Relaxed crystal structures

V4Ru2N (Fd-3m), relaxed in PBEsol:
{"group": "Fd-3m", "origin": 2, "cell": {"a": 11.05}, "sites": [["V", "48f", 0.3063, 0.125, 0.125], ["V", "16d", 0.5, 0.5, 0.5], ["Ru", "32e", 0.2854, 0.2854, 0.2854], ["N", "16c", 0, 0, 0]]}
